Relaxed structures from a DFT study of Ta on Rh's site at the 1/2⟨110⟩ edge dislocation in Rh (Fm-3m)

They can include metastable forms and reference structures, such as a clean host or a free molecule. Learned potentials proposed many of the starting structures, and made any amorphous part.

The defect in the dipole's cell (Rh743Ta), relaxed in PBEsol with the first 502 atoms held:
744
Lattice="41.6992 0 0 0.0692 26.1953 2.3156 0 0 9.2623" pbc="T T T"
Rh 16.78 1.034 0.742
Rh 36.153 1.019 0.745
Rh 14 1.176 0.719
Rh 11.214 1.309 0.691
Rh 22.491 7.32 0.716
Rh 25.157 7.276 0.715
Rh 27.825 7.275 0.715
Rh 30.493 7.317 0.715
Rh 19.832 7.403 0.717
Rh 33.156 7.396 0.716
Rh 17.188 7.516 0.725
Rh 35.806 7.503 0.72
Rh 38.43 7.634 0.739
Rh 25.084 0.738 0.801
Rh 27.861 0.737 0.801
Rh 22.314 0.795 0.788
Rh 30.628 0.792 0.788
Rh 19.55 0.901 0.766
Rh 33.389 0.894 0.767
Rh 14.578 7.658 0.751
Rh 12.017 7.824 0.811
Rh 41.007 7.792 0.788
Rh 1.848 7.905 0.868
Rh 4.384 7.889 0.949
Rh 9.481 7.899 0.9
Rh 6.939 7.875 0.963
Rh 7.033 3.547 1.344
Rh 12.718 3.399 1.441
Rh 1.308 3.503 1.411
Rh 9.903 3.521 1.391
Rh 4.162 3.551 1.354
Rh 23.942 16.073 1.432
Rh 26.51 16.068 1.42
Rh 29.078 16.066 1.433
Rh 23.738 2.932 1.529
Rh 26.478 2.904 1.532
Rh 29.216 2.93 1.529
Rh 20.998 3.008 1.517
Rh 31.953 3.004 1.519
Rh 18.252 3.119 1.499
Rh 34.696 3.109 1.502
Rh 37.447 3.234 1.481
Rh 15.493 3.253 1.474
Rh 40.213 3.371 1.452
Rh 21.224 9.548 1.485
Rh 23.859 9.484 1.477
Rh 26.498 9.463 1.474
Rh 29.138 9.481 1.477
Rh 31.776 9.541 1.483
Rh 18.597 9.649 1.496
Rh 34.407 9.638 1.492
Rh 15.987 9.783 1.515
Rh 37.022 9.764 1.509
Rh 13.395 9.936 1.548
Rh 21.361 16.123 1.467
Rh 31.661 16.115 1.47
Rh 34.248 16.243 1.51
Rh 18.775 16.253 1.508
Rh 16.181 16.405 1.539
Rh 10.809 10.058 1.59
Rh 13.569 16.535 1.557
Rh 5.607 5.671 1.94
Rh 2.731 5.662 2.002
Rh 8.459 5.662 1.965
Rh 11.401 5.601 2.108
Rh 25.235 18.293 2.093
Rh 27.79 18.286 2.097
Rh 16.992 5.339 2.244
Rh 35.967 5.327 2.25
Rh 14.24 5.472 2.208
Rh 38.702 5.452 2.223
Rh 41.498 5.583 2.156
Rh 22.575 11.704 2.241
Rh 25.194 11.664 2.229
Rh 27.812 11.662 2.229
Rh 30.432 11.698 2.241
Rh 22.695 18.273 2.163
Rh 30.329 18.262 2.172
Rh 20.159 18.365 2.249
Rh 22.426 5.138 2.272
Rh 25.132 5.09 2.277
Rh 27.836 5.09 2.277
Rh 30.541 5.136 2.273
Rh 19.714 5.225 2.262
Rh 33.25 5.219 2.264
Rh 19.958 11.789 2.258
Rh 33.052 11.78 2.257
Rh 17.351 11.916 2.278
Rh 35.662 11.901 2.276
Rh 14.754 12.065 2.305
Rh 12.157 12.201 2.336
Rh 32.866 18.359 2.256
Rh 17.592 18.531 2.305
Rh 14.976 18.669 2.328
Rh 18.145 25.012 2.33
Rh 34.92 25 2.33
Rh 15.367 25.154 2.306
Rh 12.598 25.284 2.283
Rh 23.721 24.787 2.385
Rh 26.539 24.764 2.396
Rh 29.353 24.784 2.384
Rh 20.931 24.876 2.357
Rh 32.139 24.871 2.355
Rh 15.391 1.105 3.046
Rh 37.538 1.086 3.05
Rh 12.607 1.247 3.021
Rh 9.82 1.358 2.991
Rh 23.824 7.293 3.031
Rh 26.491 7.27 3.03
Rh 29.16 7.291 3.031
Rh 21.16 7.357 3.032
Rh 31.826 7.352 3.031
Rh 34.484 7.447 3.033
Rh 18.507 7.456 3.035
Rh 15.878 7.583 3.05
Rh 37.122 7.566 3.042
Rh 21.312 13.932 3.018
Rh 23.912 13.874 2.99
Rh 26.507 13.86 2.98
Rh 29.102 13.869 2.991
Rh 31.704 13.924 3.019
Rh 34.305 14.039 3.05
Rh 26.473 0.73 3.118
Rh 20.932 0.843 3.093
Rh 23.698 0.76 3.112
Rh 29.246 0.758 3.112
Rh 32.009 0.839 3.093
Rh 18.166 0.966 3.069
Rh 34.77 0.955 3.071
Rh 13.291 7.742 3.093
Rh 39.725 7.71 3.074
Rh 0.58 7.864 3.14
Rh 18.713 14.05 3.051
Rh 16.117 14.2 3.079
Rh 13.514 14.338 3.102
Rh 16.527 20.783 3.133
Rh 13.798 20.905 3.111
Rh 3.115 7.908 3.229
Rh 10.748 7.88 3.169
Rh 19.302 20.645 3.183
Rh 33.753 20.635 3.176
Rh 5.66 7.875 3.282
Rh 8.213 7.888 3.255
Rh 22.202 20.537 3.324
Rh 30.872 20.53 3.307
Rh 25.11 20.503 3.421
Rh 27.954 20.499 3.417
Rh 2.727 3.541 3.696
Rh 5.598 3.55 3.658
Rh 8.47 3.543 3.677
Rh 11.318 3.47 3.736
Rh 25.227 16.07 3.738
Rh 27.792 16.065 3.739
Rh 25.108 2.911 3.847
Rh 27.847 2.91 3.847
Rh 22.369 2.965 3.84
Rh 30.584 2.962 3.841
Rh 19.627 3.06 3.824
Rh 33.324 3.054 3.827
Rh 16.875 3.184 3.803
Rh 36.07 3.17 3.808
Rh 14.108 3.325 3.774
Rh 38.828 3.302 3.783
Rh 41.604 3.441 3.75
Rh 22.541 9.511 3.796
Rh 25.179 9.468 3.791
Rh 27.818 9.467 3.79
Rh 30.457 9.506 3.795
Rh 19.909 9.594 3.805
Rh 33.093 9.586 3.803
Rh 17.29 9.713 3.82
Rh 35.717 9.698 3.815
Rh 38.323 9.835 3.837
Rh 14.689 9.859 3.846
Rh 22.653 16.088 3.763
Rh 30.368 16.08 3.765
Rh 20.069 16.18 3.804
Rh 32.954 16.171 3.806
Rh 17.48 16.331 3.841
Rh 12.102 10.006 3.884
Rh 9.517 10.087 3.924
Rh 14.877 16.474 3.865
Rh 20.824 22.717 3.941
Rh 32.239 22.713 3.938
Rh 18.038 22.864 3.904
Rh 15.274 23.003 3.876
Rh 23.664 22.631 3.999
Rh 26.537 22.621 4.026
Rh 29.408 22.625 3.994
Rh 9.921 5.642 4.338
Rh 4.181 5.672 4.271
Rh 7.027 5.668 4.258
Rh 1.252 5.631 4.398
Rh 23.962 18.278 4.437
Rh 26.513 18.297 4.4
Rh 29.061 18.266 4.444
Rh 15.623 5.404 4.545
Rh 12.839 5.542 4.488
Rh 40.089 5.519 4.515
Rh 26.503 11.659 4.543
Rh 21.428 18.301 4.524
Rh 31.596 18.293 4.532
Rh 23.779 5.109 4.591
Rh 26.484 5.084 4.593
Rh 29.188 5.107 4.591
Rh 21.071 5.178 4.583
Rh 31.895 5.173 4.585
Rh 18.355 5.279 4.57
Rh 34.607 5.27 4.573
Rh 37.33 5.388 4.554
Rh 21.266 11.741 4.565
Rh 23.885 11.679 4.55
Rh 29.122 11.675 4.55
Rh 31.743 11.733 4.564
Rh 18.653 11.848 4.583
Rh 34.359 11.836 4.581
Rh 16.052 11.989 4.606
Rh 13.456 12.138 4.636
Rh 18.882 18.449 4.597
Rh 16.289 18.604 4.635
Rh 16.755 25.083 4.633
Rh 13.981 25.221 4.61
Rh 22.324 24.823 4.688
Rh 25.126 24.769 4.709
Rh 27.951 24.767 4.708
Rh 30.748 24.82 4.686
Rh 19.538 24.941 4.658
Rh 33.53 24.933 4.658
Rh 11.214 1.309 5.322
Rh 22.491 7.32 5.347
Rh 25.157 7.276 5.346
Rh 27.825 7.275 5.346
Rh 30.493 7.317 5.347
Rh 19.832 7.403 5.348
Rh 33.156 7.396 5.347
Rh 22.613 13.896 5.318
Rh 25.21 13.864 5.298
Rh 27.803 13.86 5.298
Rh 30.403 13.889 5.319
Rh 20.012 13.984 5.35
Rh 25.084 0.738 5.432
Rh 27.861 0.737 5.432
Rh 22.314 0.795 5.419
Rh 30.628 0.792 5.419
Rh 19.55 0.901 5.397
Rh 33.389 0.894 5.398
Rh 16.78 1.034 5.373
Rh 36.153 1.019 5.376
Rh 14 1.176 5.35
Rh 17.188 7.516 5.356
Rh 35.806 7.503 5.351
Rh 38.43 7.634 5.37
Rh 14.578 7.658 5.382
Rh 12.017 7.824 5.443
Rh 41.007 7.792 5.419
Rh 33.005 13.975 5.351
Rh 17.415 14.124 5.381
Rh 14.817 14.272 5.407
Rh 15.16 20.847 5.436
Rh 1.848 7.905 5.5
Rh 9.481 7.899 5.531
Rh 32.336 20.574 5.542
Rh 17.906 20.715 5.468
Rh 4.384 7.889 5.58
Rh 6.939 7.875 5.594
Rh 20.728 20.582 5.555
Rh 23.672 20.511 5.707
Rh 26.531 20.5 5.743
Rh 29.397 20.505 5.696
Rh 1.308 3.503 6.042
Rh 7.033 3.547 5.975
Rh 9.903 3.521 6.022
Rh 4.162 3.551 5.985
Rh 20.998 3.008 6.148
Rh 18.252 3.119 6.13
Rh 34.696 3.109 6.133
Rh 37.447 3.234 6.112
Rh 15.493 3.252 6.105
Rh 12.718 3.399 6.072
Rh 40.213 3.371 6.083
Rh 21.224 9.548 6.116
Rh 23.859 9.484 6.108
Rh 26.498 9.463 6.105
Rh 29.138 9.481 6.108
Rh 31.776 9.541 6.114
Rh 18.597 9.649 6.127
Rh 34.407 9.638 6.123
Rh 15.987 9.783 6.147
Rh 37.022 9.764 6.14
Rh 21.361 16.123 6.098
Rh 23.942 16.073 6.063
Rh 26.51 16.068 6.051
Rh 29.078 16.066 6.064
Rh 31.661 16.115 6.101
Rh 34.248 16.243 6.141
Rh 18.775 16.253 6.139
Rh 23.738 2.932 6.16
Rh 26.478 2.904 6.163
Rh 29.216 2.93 6.161
Rh 31.953 3.004 6.15
Rh 13.395 9.936 6.179
Rh 10.809 10.058 6.221
Rh 16.181 16.405 6.17
Rh 13.569 16.535 6.188
Rh 19.427 22.79 6.237
Rh 33.633 22.782 6.235
Rh 16.654 22.935 6.205
Rh 13.897 23.066 6.181
Rh 25.101 22.624 6.336
Rh 27.972 22.62 6.333
Rh 22.235 22.659 6.284
Rh 30.832 22.655 6.279
Rh 2.731 5.662 6.633
Rh 5.607 5.671 6.571
Rh 8.459 5.662 6.597
Rh 11.401 5.601 6.739
Rh 25.235 18.293 6.724
Rh 27.79 18.286 6.728
Rh 14.24 5.472 6.839
Rh 41.498 5.583 6.787
Rh 22.695 18.273 6.794
Rh 30.329 18.262 6.803
Rh 22.426 5.138 6.903
Rh 25.132 5.09 6.908
Rh 27.836 5.09 6.908
Rh 30.541 5.136 6.904
Rh 19.714 5.225 6.893
Rh 33.25 5.219 6.895
Rh 16.992 5.339 6.875
Rh 35.967 5.327 6.881
Rh 38.702 5.452 6.854
Rh 22.575 11.704 6.872
Rh 25.194 11.664 6.86
Rh 27.812 11.662 6.861
Rh 30.432 11.698 6.872
Rh 19.958 11.789 6.889
Rh 33.052 11.78 6.888
Rh 17.351 11.916 6.909
Rh 35.662 11.901 6.907
Rh 14.754 12.065 6.936
Rh 20.159 18.365 6.88
Rh 32.866 18.359 6.887
Rh 17.592 18.531 6.936
Rh 15.367 25.154 6.937
Rh 12.598 25.284 6.914
Rh 12.157 12.201 6.967
Rh 14.976 18.669 6.959
Rh 23.721 24.787 7.016
Rh 26.539 24.764 7.027
Rh 29.353 24.784 7.015
Rh 20.931 24.876 6.988
Rh 32.139 24.871 6.986
Rh 18.145 25.012 6.961
Rh 34.92 25 6.961
Rh 9.82 1.358 7.622
Rh 21.312 13.932 7.649
Rh 23.912 13.874 7.621
Rh 26.507 13.86 7.611
Rh 29.102 13.869 7.622
Rh 31.704 13.924 7.65
Rh 26.473 0.73 7.749
Rh 20.932 0.843 7.724
Rh 23.698 0.76 7.743
Rh 29.246 0.758 7.742
Rh 32.009 0.839 7.724
Rh 18.166 0.966 7.7
Rh 34.77 0.955 7.702
Rh 15.391 1.105 7.677
Rh 37.538 1.086 7.681
Rh 12.607 1.247 7.652
Rh 23.824 7.293 7.662
Rh 26.491 7.27 7.661
Rh 29.16 7.291 7.662
Rh 21.16 7.357 7.663
Rh 31.826 7.352 7.662
Rh 34.484 7.447 7.663
Rh 18.507 7.456 7.666
Rh 15.878 7.583 7.681
Rh 37.122 7.566 7.673
Rh 13.291 7.742 7.723
Rh 39.725 7.71 7.705
Rh 34.305 14.039 7.682
Rh 18.713 14.05 7.682
Rh 16.117 14.2 7.711
Rh 13.514 14.338 7.733
Rh 13.798 20.905 7.742
Rh 0.58 7.864 7.771
Rh 10.748 7.88 7.8
Rh 19.302 20.645 7.814
Rh 33.753 20.635 7.808
Rh 16.527 20.783 7.764
Rh 3.115 7.909 7.86
Rh 5.66 7.875 7.913
Rh 8.213 7.888 7.885
Rh 30.872 20.53 7.938
Rh 22.202 20.537 7.955
Rh 27.955 20.499 8.048
Rh 25.11 20.503 8.052
Rh 2.727 3.541 8.327
Rh 5.598 3.55 8.288
Rh 8.47 3.543 8.308
Rh 16.874 3.183 8.434
Rh 36.07 3.17 8.439
Rh 14.108 3.325 8.405
Rh 38.828 3.302 8.414
Rh 41.604 3.441 8.381
Rh 11.318 3.469 8.366
Rh 22.541 9.511 8.427
Rh 25.179 9.468 8.421
Rh 27.818 9.467 8.421
Rh 30.457 9.506 8.426
Rh 19.909 9.594 8.436
Rh 33.093 9.586 8.434
Rh 35.717 9.698 8.446
Rh 22.653 16.088 8.394
Rh 25.227 16.07 8.369
Rh 27.792 16.065 8.37
Rh 30.368 16.08 8.396
Rh 20.069 16.18 8.434
Rh 32.954 16.171 8.437
Rh 25.108 2.911 8.478
Rh 27.847 2.91 8.478
Rh 22.369 2.965 8.471
Rh 30.584 2.962 8.472
Rh 19.627 3.06 8.455
Rh 33.324 3.054 8.457
Rh 17.29 9.713 8.451
Rh 38.323 9.835 8.468
Rh 14.689 9.859 8.477
Rh 12.102 10.006 8.515
Rh 17.48 16.331 8.471
Rh 14.877 16.474 8.496
Rh 18.038 22.864 8.535
Rh 15.274 23.003 8.507
Rh 9.517 10.087 8.555
Rh 23.664 22.631 8.631
Rh 29.408 22.625 8.625
Rh 20.824 22.717 8.572
Rh 32.239 22.713 8.569
Rh 26.537 22.621 8.657
Rh 4.181 5.672 8.902
Rh 7.027 5.668 8.889
Rh 1.251 5.631 9.029
Rh 9.921 5.642 8.969
Rh 26.513 18.297 9.031
Rh 12.839 5.542 9.119
Rh 40.089 5.519 9.145
Rh 23.962 18.278 9.068
Rh 29.061 18.266 9.075
Rh 23.779 5.109 9.221
Rh 26.484 5.084 9.224
Rh 29.188 5.107 9.222
Rh 21.071 5.178 9.214
Rh 31.895 5.173 9.216
Rh 18.355 5.279 9.201
Rh 34.607 5.27 9.204
Rh 15.623 5.404 9.176
Rh 37.33 5.388 9.185
Rh 21.266 11.741 9.196
Rh 23.885 11.679 9.181
Rh 26.503 11.659 9.174
Rh 29.122 11.675 9.181
Rh 31.743 11.733 9.195
Rh 18.653 11.848 9.214
Rh 34.359 11.836 9.212
Rh 16.052 11.989 9.237
Rh 21.428 18.301 9.155
Rh 31.596 18.293 9.163
Rh 18.882 18.449 9.228
Rh 13.981 25.221 9.241
Rh 13.456 12.138 9.266
Rh 16.289 18.604 9.266
Rh 22.324 24.823 9.319
Rh 25.126 24.769 9.34
Rh 27.95 24.767 9.339
Rh 30.748 24.82 9.317
Rh 19.538 24.941 9.289
Rh 33.53 24.933 9.288
Rh 16.755 25.083 9.264
Rh 22.613 13.896 9.949
Rh 25.21 13.864 9.928
Rh 27.803 13.861 9.929
Rh 30.403 13.889 9.95
Rh 20.012 13.984 9.981
Rh 33.005 13.975 9.982
Rh 17.415 14.124 10.012
Rh 14.817 14.272 10.038
Rh 17.906 20.715 10.099
Rh 15.16 20.847 10.066
Rh 20.728 20.582 10.186
Rh 32.336 20.574 10.173
Rh 23.673 20.511 10.338
Rh 29.397 20.505 10.327
Rh 26.531 20.5 10.374
Rh 16.654 22.935 10.836
Rh 13.897 23.066 10.812
Rh 22.235 22.659 10.915
Rh 30.833 22.655 10.91
Rh 19.427 22.79 10.867
Rh 33.633 22.782 10.866
Rh 25.101 22.624 10.966
Rh 27.972 22.619 10.964
Rh 38.924 1.153 0.723
Rh 0.005 1.287 0.699
Rh 2.791 1.381 0.67
Rh 5.601 1.409 0.655
Rh 8.422 1.39 0.663
Rh 39.621 9.911 1.538
Rh 36.842 16.388 1.539
Rh 0.508 10.04 1.577
Rh 3.093 10.102 1.614
Rh 5.663 10.099 1.633
Rh 8.229 10.1 1.623
Rh 39.456 16.517 1.559
Rh 0.384 16.614 1.57
Rh 10.943 16.631 1.567
Rh 3.025 16.684 1.574
Rh 5.669 16.703 1.579
Rh 8.305 16.69 1.575
Rh 4.287 25.434 2.248
Rh 7.063 25.436 2.248
Rh 38.261 12.041 2.299
Rh 40.86 12.178 2.329
Rh 35.434 18.518 2.308
Rh 38.049 18.651 2.328
Rh 1.664 18.843 2.335
Rh 12.333 18.779 2.333
Rh 40.699 18.76 2.336
Rh 4.336 18.891 2.335
Rh 7.007 18.895 2.337
Rh 9.676 18.857 2.333
Rh 37.692 25.136 2.309
Rh 40.457 25.262 2.286
Rh 1.517 25.372 2.263
Rh 9.835 25.386 2.261
Rh 1.766 12.267 2.362
Rh 4.365 12.302 2.385
Rh 6.961 12.304 2.387
Rh 9.558 12.279 2.368
Rh 40.313 1.223 3.027
Rh 1.397 1.341 3
Rh 4.191 1.402 2.976
Rh 7.016 1.406 2.971
Rh 36.901 14.181 3.077
Rh 39.502 14.316 3.098
Rh 0.41 14.4 3.111
Rh 10.902 14.438 3.119
Rh 3.044 14.487 3.135
Rh 5.675 14.485 3.135
Rh 8.285 14.494 3.134
Rh 36.517 20.767 3.131
Rh 39.243 20.885 3.113
Rh 0.259 20.986 3.098
Rh 11.086 21.004 3.098
Rh 2.967 21.062 3.087
Rh 5.671 21.086 3.088
Rh 8.378 21.065 3.093
Rh 35.542 16.316 3.842
Rh 1.566 23.203 3.84
Rh 9.784 23.215 3.841
Rh 4.303 23.26 3.833
Rh 7.042 23.262 3.834
Rh 40.914 9.98 3.873
Rh 1.802 10.082 3.914
Rh 4.379 10.104 3.943
Rh 6.946 10.098 3.947
Rh 38.144 16.453 3.865
Rh 12.258 16.588 3.878
Rh 40.767 16.568 3.878
Rh 1.704 16.652 3.887
Rh 4.348 16.696 3.891
Rh 6.988 16.701 3.891
Rh 9.627 16.664 3.886
Rh 35.017 22.852 3.903
Rh 37.775 22.985 3.878
Rh 12.525 23.124 3.856
Rh 40.526 23.103 3.857
Rh 36.963 11.97 4.603
Rh 39.561 12.113 4.63
Rh 34.146 18.44 4.602
Rh 36.738 18.588 4.638
Rh 13.654 18.728 4.647
Rh 39.351 18.709 4.649
Rh 36.307 25.069 4.634
Rh 39.074 25.201 4.612
Rh 0.138 25.323 4.588
Rh 11.217 25.341 4.586
Rh 2.901 25.405 4.569
Rh 5.674 25.444 4.561
Rh 8.451 25.418 4.567
Rh 0.463 12.23 4.663
Rh 10.857 12.247 4.668
Rh 3.066 12.299 4.692
Rh 5.663 12.305 4.706
Rh 8.257 12.298 4.696
Rh 0.328 18.807 4.651
Rh 11.004 18.823 4.65
Ta 3 18.879 4.652
Rh 5.674 18.901 4.651
Rh 8.363 18.882 4.651
Rh 0.004 1.287 5.33
Rh 2.791 1.379 5.303
Rh 5.602 1.409 5.286
Rh 8.42 1.388 5.294
Rh 38.926 1.152 5.354
Rh 35.603 14.109 5.38
Rh 38.203 14.252 5.404
Rh 12.209 14.394 5.426
Rh 40.813 14.377 5.423
Rh 1.733 14.461 5.441
Rh 9.592 14.472 5.443
Rh 37.879 20.83 5.436
Rh 40.599 20.94 5.419
Rh 1.611 21.031 5.41
Rh 9.734 21.042 5.41
Rh 12.442 20.958 5.419
Rh 4.322 21.083 5.405
Rh 7.027 21.084 5.404
Rh 4.354 14.503 5.454
Rh 6.971 14.508 5.453
Rh 35.142 20.702 5.464
Rh 2.935 23.239 6.149
Rh 39.62 9.909 6.169
Rh 0.508 10.041 6.209
Rh 3.093 10.101 6.247
Rh 36.842 16.388 6.171
Rh 39.456 16.518 6.187
Rh 0.388 16.618 6.198
Rh 10.943 16.631 6.198
Rh 3.025 16.68 6.207
Rh 5.665 16.707 6.208
Rh 8.306 16.692 6.203
Rh 36.398 22.921 6.205
Rh 39.147 23.048 6.182
Rh 0.176 23.177 6.171
Rh 8.418 23.247 6.152
Rh 11.154 23.175 6.163
Rh 5.694 23.291 6.154
Rh 5.663 10.1 6.264
Rh 8.23 10.098 6.255
Rh 38.262 12.042 6.93
Rh 35.434 18.518 6.94
Rh 37.69 25.136 6.94
Rh 40.454 25.265 6.918
Rh 1.519 25.372 6.893
Rh 4.285 25.434 6.879
Rh 7.065 25.439 6.88
Rh 9.837 25.386 6.892
Rh 40.861 12.179 6.96
Rh 1.764 12.269 6.993
Rh 4.367 12.303 7.016
Rh 6.959 12.307 7.018
Rh 9.556 12.28 6.999
Rh 38.049 18.652 6.964
Rh 1.664 18.845 6.968
Rh 12.333 18.779 6.966
Rh 40.698 18.763 6.966
Rh 4.336 18.893 6.967
Rh 7.007 18.898 6.966
Rh 9.676 18.857 6.969
Rh 1.396 1.341 7.63
Rh 4.192 1.403 7.606
Rh 7.015 1.404 7.604
Rh 40.314 1.222 7.659
Rh 36.903 14.182 7.708
Rh 39.506 14.317 7.729
Rh 0.424 14.426 7.748
Rh 39.244 20.886 7.74
Rh 0.255 20.989 7.726
Rh 11.087 21.004 7.729
Rh 2.967 21.056 7.721
Rh 5.676 21.09 7.717
Rh 8.377 21.067 7.72
Rh 10.901 14.439 7.75
Rh 3.044 14.467 7.78
Rh 5.662 14.512 7.771
Rh 8.282 14.494 7.765
Rh 36.517 20.767 7.763
Rh 40.914 9.981 8.503
Rh 1.801 10.081 8.545
Rh 35.543 16.317 8.473
Rh 38.146 16.455 8.497
Rh 12.258 16.588 8.509
Rh 40.768 16.571 8.508
Rh 1.706 16.655 8.522
Rh 4.346 16.701 8.527
Rh 6.987 16.703 8.521
Rh 9.626 16.666 8.517
Rh 35.018 22.852 8.534
Rh 37.776 22.985 8.508
Rh 12.525 23.124 8.487
Rh 40.521 23.105 8.491
Rh 1.563 23.2 8.465
Rh 9.784 23.215 8.472
Rh 4.307 23.257 8.457
Rh 7.047 23.264 8.468
Rh 4.38 10.103 8.574
Rh 6.946 10.099 8.577
Rh 36.963 11.97 9.233
Rh 34.142 18.441 9.233
Rh 39.073 25.201 9.246
Rh 0.138 25.321 9.221
Rh 11.217 25.34 9.218
Rh 2.901 25.407 9.2
Rh 5.675 25.442 9.194
Rh 8.452 25.418 9.201
Rh 39.561 12.113 9.26
Rh 0.462 12.233 9.292
Rh 10.857 12.248 9.299
Rh 3.066 12.293 9.323
Rh 5.663 12.309 9.335
Rh 8.257 12.298 9.326
Rh 36.736 18.588 9.269
Rh 13.658 18.728 9.279
Rh 39.367 18.709 9.281
Rh 0.305 18.806 9.282
Rh 11.006 18.822 9.282
Rh 3 18.873 9.282
Rh 5.698 18.9 9.282
Rh 8.346 18.882 9.282
Rh 36.306 25.069 9.266
Rh 35.603 14.109 10.011
Rh 38.202 14.251 10.035
Rh 1.613 21.025 10.035
Rh 9.732 21.04 10.04
Rh 12.442 20.958 10.05
Rh 4.32 21.076 10.031
Rh 7.026 21.083 10.038
Rh 12.209 14.394 10.057
Rh 40.81 14.376 10.053
Rh 1.731 14.462 10.078
Rh 4.356 14.504 10.09
Rh 6.975 14.507 10.084
Rh 9.592 14.472 10.074
Rh 35.143 20.702 10.095
Rh 37.881 20.829 10.066
Rh 40.6 20.94 10.053
Rh 36.399 22.92 10.836
Rh 39.15 23.047 10.814
Rh 0.199 23.155 10.795
Rh 8.415 23.245 10.784
Rh 11.153 23.174 10.794
Rh 2.935 23.256 10.764
Rh 5.672 23.266 10.779
